Relaxed structures: amorphous Sb23As19Se34.2Te23.8

A learned potential made each cell by melting and quenching, and set its density. DFT then relaxed only the atoms.

A cell of the glass (As15Sb19Se28Te19), relaxed in r2SCAN-D3:
81
Lattice="13.7261 0 0 0 13.7261 0 0 0 13.7261" pbc="T T T"
Te 0.413 1.621 0.114
Te 0.288 8.745 0.096
As 4.182 11.085 0.205
Se 8.041 13.248 0.387
Sb 8.123 6.238 0.491
Se 6.375 2.888 1.155
Se 9.935 4.532 1.211
Sb 8.07 10.619 1.192
As 12.249 7.821 1.831
Sb 3.747 4.597 1.891
As 9.883 0.014 1.95
Sb 5.793 0.313 2.006
As 12.961 5.386 2.062
Se 5.078 6.719 2.289
Te 5.457 10.91 2.535
Sb 13.244 11.421 2.49
Se 2.124 11.245 2.879
Se 9.843 11.472 2.868
Se 1.453 5.592 3.071
Te 9.149 8.184 3.071
Sb 2.135 8.6 3.136
Te 12.894 0.359 3.438
Se 3.659 1.175 3.74
Se 8.733 0.901 3.899
Sb 6.896 5.299 3.966
As 13.359 8.169 4.047
As 10.115 2.828 4.34
Se 12.762 10.307 4.846
Te 7.015 8.019 4.887
Se 4.743 4.446 5.142
Te 13.57 3.29 5.227
Sb 5.582 1.938 5.382
Sb 1.906 13.509 5.527
Se 5.86 12.231 5.723
As 11.81 13.481 5.774
Te 2.846 8.53 5.957
Te 8.563 3.968 6.116
As 11.442 2.152 6.368
Se 10.721 7.401 6.503
As 1.989 2.273 6.642
Te 9.823 10.809 6.964
Sb 7.976 13.013 7.177
As 0.688 8.109 7.276
Se 13.561 12.815 7.316
Te 0.076 5.326 7.445
Sb 8.409 7.963 7.513
Sb 4.005 12.748 7.497
As 5.132 6.652 7.568
Se 4.556 1.59 7.768
As 11.25 5.658 8.065
Se 7.179 5.743 8.435
Sb 0.28 1.627 8.683
Te 3.445 5.095 8.813
Se 10.312 0.29 9.099
Te 4.545 8.942 9.095
Se 6.949 11.988 9.285
As 10.553 10.402 9.467
Sb 1.835 7.672 9.742
Sb 9.396 2.595 10.034
Se 1.824 0.126 10.124
Te 12.504 6.805 10.079
Se 1.028 3.741 10.369
Te 8.941 8.448 10.416
Se 1.052 10.277 10.389
Sb 9.102 12.365 10.697
Se 7.377 1.381 11.058
As 5.602 8.42 11.522
As 12.785 9.819 11.571
Sb 2.354 2.093 11.756
Se 11.226 2.307 11.837
Se 7.768 5.113 11.799
Se 5.92 10.716 12.223
Sb 6.027 3.254 12.303
Se 12.242 12.049 12.341
Sb 11.08 4.794 12.565
Te 3.475 5.31 12.808
Te 3.326 8.061 12.879
Te 9.991 8.163 13.164
Se 13.575 4.924 13.517
Te 0.751 12.627 13.527
Se 4.28 13.517 13.661

A cell of the glass (As16Sb18Se27Te19), relaxed in r2SCAN-D3:
80
Lattice="13.6588 0 0 0 13.6588 0 0 0 13.6588" pbc="T T T"
Se 4.408 11.135 0.129
Te 7.068 9.074 0.157
As 8.477 6.819 0.288
Se 0.081 12.066 0.501
As 5.564 0.867 0.564
As 3.386 13.242 0.74
Te 10.813 2.823 0.878
As 1.236 8.866 1.066
Te 4.039 6.962 1.442
Te 4.831 3.235 1.547
Se 11.941 6.338 1.551
Te 10.484 10.083 1.661
Sb 0.322 1.123 1.787
As 1.483 6.478 1.752
As 11.297 0.523 2.116
As 9.99 7.551 2.141
Te 6.941 13.507 2.538
As 13.04 11.579 2.665
Se 0.635 3.52 3.018
Sb 7.464 3.488 3.127
Se 0.474 9.487 3.187
Se 6.849 6.041 3.261
Sb 2.975 2.727 3.798
Se 4.443 10.6 3.794
Sb 4.495 13.157 4.034
Te 1.021 13.304 4.101
Se 10.01 4.291 4.206
Sb 9.438 10.61 4.321
Se 10.603 1.155 4.363
Te 1.843 6.727 4.411
Se 7.469 9.016 4.502
As 8.674 6.779 4.664
Se 4.081 4.696 5.055
Te 5.966 2.965 5.502
Te 11.437 8.91 5.525
Sb 2.909 10.133 5.818
Te 11.491 13.009 6.011
Sb 13.325 5.883 6.129
Se 5.392 13.296 6.497
Te 1.033 3.431 6.703
Sb 9.848 4.065 6.755
Se 4.341 8.189 6.801
Se 8.054 5.941 6.979
Se 8.374 1.899 7.096
As 6.008 9.737 7.637
As 4.298 11.548 7.681
Se 0.818 7.376 7.935
Te 10.151 8.607 7.919
Sb 13.054 1.708 8.231
Se 13.169 11.253 8.223
Te 1.814 0.193 8.435
Sb 9.922 0.252 8.394
As 3.433 2.324 8.623
Se 7.756 12.506 8.938
Se 11.79 5.253 9.144
Se 4.051 5.618 9.147
As 10.977 10.883 9.094
As 12.768 7.411 9.678
Sb 6.261 4.383 9.769
Sb 1.888 4.161 9.884
Te 5.752 9.091 10.242
Te 5.23 1.834 10.453
Se 9.632 3.154 10.603
Te 2.111 9.905 10.703
Se 13.344 2.294 10.807
Sb 0.18 11.923 10.769
Sb 4.132 11.784 11.243
As 11.756 4.147 11.304
Sb 8.184 9.959 11.382
Se 11.721 10.364 11.381
As 7.553 12.602 11.393
Se 0.33 6.613 11.708
Te 10.045 6.971 11.89
Se 2.558 0.139 12.206
Se 6.371 5.248 12.239
Sb 3.971 6.29 12.238
Se 9.667 13.25 12.328
Te 2.516 3.922 12.638
Sb 8.754 1.981 12.785
Sb 12.448 8.06 13.262

A cell of the glass (As15Sb19Se28Te19), relaxed in r2SCAN-D3:
81
Lattice="13.7261 0 0 0 13.7261 0 0 0 13.7261" pbc="T T T"
Se 6.889 7.693 0.201
Te 7.3 3.821 0.325
As 1.911 11.63 0.283
Se 10.745 7.553 0.461
As 3.157 0.062 0.559
Sb 5.177 5.777 0.903
Se 11.756 1.216 1.081
Sb 0.241 7.951 1.294
Te 5.658 11.082 1.339
Se 0.641 5.38 1.396
Te 13.374 11.657 1.614
Se 2.848 8.31 1.698
Sb 8.746 6.568 2.147
As 3.169 10.658 2.213
Sb 3.58 3.175 2.42
Te 1.821 0.983 2.599
Se 8.099 13.617 2.917
Se 8.918 8.917 3.148
As 5.74 13.125 3.088
Se 6.491 6.17 3.76
Sb 13.649 5.542 3.941
Sb 6.452 8.716 4.022
Se 10.836 6.055 4.112
Se 13.069 3.033 4.173
Sb 10.529 3.492 4.197
Te 5.559 2.434 4.29
Te 11.383 13.534 4.281
Se 2.759 4.69 4.399
Se 0.781 11.379 4.494
As 8.851 11.236 5.239
As 8.928 13.717 5.241
Sb 0.492 8.974 5.293
Te 5.18 12.143 5.489
Te 3.245 8.641 5.71
As 3.878 3.317 6.129
Se 2.281 1.526 6.484
Se 6.905 8.628 6.618
Sb 12.412 12.459 6.656
Se 10.253 3.224 6.793
Te 10.705 10.208 6.801
Se 6.732 4.995 6.921
As 7.098 11.005 6.927
Se 12.86 5.986 7.038
As 3.008 6.546 7.235
Sb 13.087 3.489 7.827
Sb 9.093 5.42 7.798
Se 6.304 1.408 7.9
Se 0.313 9.476 7.873
Se 10.703 0.183 8.079
Te 3.68 11.833 8.408
Sb 0.764 7.113 8.719
As 2.478 1.814 8.91
Te 4.673 7.47 9.048
Sb 5.999 3.709 9.137
Se 1.672 4.054 9.307
Se 0.46 0.617 9.487
Sb 5.106 0.109 9.82
Sb 10.044 12.096 9.761
Se 8.496 3.931 9.897
Se 11.666 3.72 9.988
Te 8.619 8.435 10.155
As 11.106 7.776 10.567
Te 12.733 11.31 10.65
Te 6.925 11.897 10.767
Te 2.799 11.165 10.968
As 3.11 7.409 11.137
Se 9.921 0.556 11.407
As 0.222 1.214 11.815
Sb 7.746 6.201 11.8
Sb 13.429 3.881 11.866
Te 4.613 9.366 12.05
Te 6.033 2.17 12.173
Te 3.821 5.13 12.215
As 10.449 6.084 12.344
As 11.86 9.362 12.343
Se 2.539 1.486 12.414
Se 0.296 8.233 12.439
Sb 7.981 13.351 12.949
Sb 11.744 12.863 13.164
Te 11.1 3.353 13.597
Se 9.723 11.325 13.618

A cell of the glass (As15Sb19Se28Te20), relaxed in r2SCAN-D3:
82
Lattice="13.791 0 0 0 13.791 0 0 0 13.791" pbc="T T T"
Se 5.163 5.748 0.222
As 2.728 6.105 0.479
Sb 13.667 7.486 0.469
Sb 1.426 11.041 0.723
Te 10.93 8.293 0.943
Se 6.195 0.471 1.249
Te 4.194 10.975 1.355
Sb 1.029 2.618 1.488
Sb 6.936 2.964 1.527
Te 12.359 3.887 1.966
Se 8.963 12.411 2.232
Sb 8.012 6.74 2.395
Se 0.909 9.301 2.578
As 11.271 11.858 2.671
Te 2.485 5.042 2.917
Sb 4.311 0.109 3.068
Sb 3.76 8.787 3.069
Se 8.914 2.619 3.157
Te 6.871 9.144 3.401
Te 11.126 9.359 3.446
Te 0.698 0.672 3.585
Sb 13.55 5.796 3.691
Se 6.347 5.245 3.82
As 8.116 13.271 4.341
Se 4.654 2.282 4.506
Te 9.887 6.212 4.504
As 8.241 4.171 4.894
Te 5.729 12.26 4.942
Te 11.658 12.685 5.117
Sb 12.577 2.258 5.282
Te 3.203 10.296 5.395
Se 0.184 4.423 5.821
Te 0.818 8.86 5.894
As 9.28 11.743 5.942
Sb 6.908 7.745 6.047
As 1.829 13.585 6.134
As 3.168 1.915 6.374
Se 4.485 6.786 6.477
As 8.989 1.514 6.577
Se 10.591 3.107 7.351
Te 13.671 0.881 7.502
Te 6.746 10.076 7.542
Se 9.072 13.233 7.838
Te 6.952 2.657 7.88
Sb 4.761 0.546 8.126
As 10.287 8.614 8.126
Se 11.531 6.642 8.35
Se 7.751 6.068 8.53
Te 2.72 12.131 8.454
Te 1.216 8.33 8.586
Sb 4.13 8.102 8.655
Se 11.5 10.336 9.336
Se 3.574 2.311 9.65
Se 0.061 4.087 9.602
Sb 8.14 8.289 9.795
Sb 9.911 5.031 9.885
As 7.993 1.534 10.07
Se 4.233 5.857 10.117
Te 11.479 1.149 10.379
Te 0.811 12.005 10.494
Sb 1.097 6.084 10.877
Se 6.227 0.18 11.056
As 7.738 3.695 11.181
Se 5.316 10.633 11.243
Se 8.912 11.979 11.333
Sb 1.002 0.915 11.392
Sb 12.123 3.744 11.506
As 10.594 10.205 11.539
Se 9.374 6.8 11.673
As 5.827 6.526 11.775
Se 12.576 6.718 11.903
Sb 4.71 2.062 12.001
Se 12.269 11.608 12.618
Se 1.076 9.201 12.683
As 5.095 8.74 12.77
As 6.982 11.427 12.804
Sb 10.942 0.059 12.902
Se 1.895 4.343 12.856
Se 2.995 0.449 13.086
Te 9.014 3.079 13.346
Se 7.397 9.118 13.49
Se 13.514 0.623 13.717

A cell of the glass (As16Sb18Se27Te19), relaxed in r2SCAN-D3:
80
Lattice="13.6588 0 0 0 13.6588 0 0 0 13.6588" pbc="T T T"
Te 4.942 10.579 0.456
Sb 2.992 7.673 0.811
Te 12.227 11.196 1.018
Se 10.393 4.724 1.088
Se 3.255 2.863 1.175
Sb 2.225 10.716 1.2
Te 13.596 2.414 1.369
Se 1.538 13.223 1.422
Se 0.774 6.447 1.551
Se 7.064 2.838 1.804
Te 11.133 1.253 1.904
Te 11.267 8.818 1.942
Sb 3.864 0.446 2.116
Sb 5.364 4.822 2.342
As 8.822 9.722 2.428
As 8.756 4.27 2.824
Se 7.528 6.323 2.77
Se 9.098 12.068 2.868
Se 4.008 7.702 3.232
As 11.482 12.557 3.155
Sb 0.746 3.817 3.733
Te 12.163 5.464 4.202
As 1.883 8.061 4.308
Se 3.65 11.584 4.334
As 6.108 11.667 4.293
As 9.065 8.71 4.715
Te 0.019 1.346 4.935
Sb 6.372 3.379 5.326
Te 8.567 0.904 5.361
Se 3.982 2.488 5.416
Sb 10.818 3.332 5.438
Te 6.657 9.365 5.521
Te 0.392 11.173 5.625
As 12.52 8.979 5.849
As 2.679 9.903 5.805
Se 10.514 10.333 5.823
Se 1.76 6.478 6.148
As 6.322 13.336 6.131
Se 9.069 5.159 6.295
Te 5.543 6.071 6.317
Se 11.749 13.047 7.64
Sb 8.004 11.97 7.734
Sb 13.628 1.246 7.78
Se 6.543 2.778 7.926
Te 12.01 3.486 7.942
Sb 3.997 4.044 7.95
Sb 4.386 11.111 8.11
Sb 9.574 0.737 8.15
Se 12.617 8.483 8.22
As 8.337 4.356 8.451
Sb 1.453 7.696 8.482
As 6.828 6.387 8.601
Se 1.033 5.194 9.179
Se 4.797 8.835 9.196
Se 2.033 11.58 9.178
Te 3.809 1.302 9.293
Te 9.261 9.421 9.474
Se 5.09 5.532 9.984
Te 6.259 12.261 10.008
Sb 10.533 6.492 10.424
Sb 6.754 9.551 10.969
Se 7.7 1.293 11.109
Se 10.848 13.375 11.11
Se 0.437 2.214 11.337
Se 11.247 3.928 11.269
As 2.958 11.807 11.367
As 2.532 0.947 11.499
Sb 1.701 4.484 11.616
Sb 10.647 10.803 11.641
Se 12.533 7.618 11.673
Te 7.533 4.133 11.837
Te 8.451 6.819 12.291
Se 1.225 10.623 12.385
As 4.219 2.434 12.613
As 9.056 0.211 12.688
Se 8.427 11.299 12.864
As 9.724 3.211 12.995
Sb 13.028 5.461 13.133
Te 5.332 0.077 13.408
Te 4.92 5.898 13.436

A cell of the glass (As15Sb19Se28Te19), relaxed in r2SCAN-D3:
81
Lattice="13.7261 0 0 0 13.7261 0 0 0 13.7261" pbc="T T T"
Se 0.065 5.075 0.212
Se 3.523 3.721 0.456
As 1.831 10.168 0.542
Te 6.423 8.236 0.904
Se 9.7 10.528 0.993
Se 7.042 3.674 1.349
Se 3.768 11.375 1.384
Sb 11.191 12.979 1.366
Sb 3.345 1.284 1.459
Te 12.213 2.018 1.96
Se 11.372 7.149 2.069
Se 6.364 13.31 2.201
Sb 4.899 4.915 2.278
Sb 9.29 4.904 2.273
Te 1.531 8.269 2.333
Sb 12.558 9.434 2.453
Sb 8.115 1.37 3.02
Se 0.608 12.376 3.247
Sb 1.735 2.558 3.452
Sb 2.907 11.194 3.87
Se 7.899 6.241 4.026
Se 4.273 3.152 4.053
Se 9.791 13.215 4.091
Se 10.263 3.551 4.32
Te 5.634 9.319 4.324
As 8.236 9.828 4.39
Te 13.503 5.378 4.738
Se 4.051 13.351 4.78
Se 12.005 8.793 4.937
As 7.673 12.213 4.913
Se 6.898 1.816 5.373
Se 3.462 6.275 5.541
As 0.233 13.24 5.452
As 2.238 0.963 5.594
As 8.737 4.805 5.801
Sb 1.158 7.604 5.776
Sb 10.83 10.606 6.527
Se 8.703 9.094 6.604
Sb 8.981 1.197 6.796
Se 5.081 9.779 6.759
Te 1.257 11.299 6.906
Se 10.37 6.187 6.965
As 0.065 4.456 7.2
Se 8.184 12.451 7.262
Sb 4.408 7.397 7.61
Se 6.677 6.15 7.654
As 11.34 4.239 7.944
Se 0.497 6.626 8.166
Sb 5.667 3.752 8.251
Se 11.919 13.609 8.446
Se 4.456 0.262 8.7
Te 11.707 9.414 8.924
Te 8.016 2.529 9.148
Sb 13.388 11.673 9.274
As 2.256 0.053 9.691
Te 2.557 9.71 10.107
Te 11.579 5.419 10.285
Te 1.313 3.567 10.354
Sb 3.202 5.693 10.424
Te 6.141 8.573 10.484
As 5.339 12.548 10.453
Te 8.696 11.836 10.643
Sb 10.56 0.144 10.775
Se 5.301 4.235 10.784
Te 8.725 7.834 11.086
As 3.029 12.051 11.306
As 2.862 1.749 11.444
Te 10.116 3.851 12.046
Se 5.649 0.35 12.28
Sb 10.606 10.214 12.324
Te 12.571 12.456 12.432
As 3.226 8.904 12.534
Te 13.189 8.658 12.71
As 5.581 9.796 12.76
Se 3.033 6.615 12.922
Sb 12.745 2.856 13.067
Te 7.865 6.181 13.168
Se 1.488 0.969 13.303
As 11.919 6.517 13.536
Sb 7.336 12.455 13.595
Te 9.272 0.795 13.722
